Relaxed structures from a DFT study of gaseous nPr; name: propyl radical

They can include metastable forms and fragments. An ion may have rearranged or come apart. Learned potentials proposed many of the starting structures.

The neutral form of the molecule with SMILES [CH2]CC (3 C and 7 H atoms, doublet), relaxed in ωB97X-D3(BJ):
10
pbc="F F F"
C 1.321 -0.313 -0.365
C 0.072 -0.383 0.442
C -1.045 0.51 -0.097
H 2.115 -1.037 -0.225
H 1.507 0.525 -1.027
H 0.289 -0.099 1.484
H -0.273 -1.423 0.499
H -1.321 0.216 -1.113
H -0.725 1.555 -0.127
H -1.939 0.449 0.529

The anion of the molecule with SMILES [CH2]CC (3 C and 7 H atoms, charge -1, singlet), relaxed in ωB97X-D3(BJ):
10
pbc="F F F"
C 1.174 -0.895 -0.442
C 0.25 -0.236 0.566
C -0.869 0.684 0.014
H 0.596 -1.533 -1.136
H 1.7 -0.131 -1.042
H 0.838 0.369 1.277
H -0.244 -1.004 1.184
H -1.52 0.119 -0.662
H -0.429 1.501 -0.57
H -1.496 1.127 0.81

The neutral form of the molecule with SMILES [CH]CC (3 C and 6 H atoms, triplet), relaxed in ωB97X-D3(BJ):
9
pbc="F F F"
C 1.546 -0.016 -0.448
C 0.307 0.592 0.058
C -0.906 -0.354 0.001
H 2.137 -0.874 -0.149
H 0.459 0.926 1.096
H 0.088 1.498 -0.518
H -1.111 -0.656 -1.028
H -0.723 -1.256 0.589
H -1.796 0.14 0.4

The anion of the molecule with SMILES [CH]CC (3 C and 6 H atoms, charge -1, doublet), relaxed in ωB97X-D3(BJ):
9
pbc="F F F"
C 1.505 -0.476 -0.415
C 0.348 0.36 0.102
C -1.005 -0.354 -0.01
H 2.422 0.146 -0.269
H 0.485 0.646 1.168
H 0.26 1.328 -0.437
H -1.2 -0.61 -1.057
H -0.972 -1.295 0.549
H -1.843 0.254 0.367
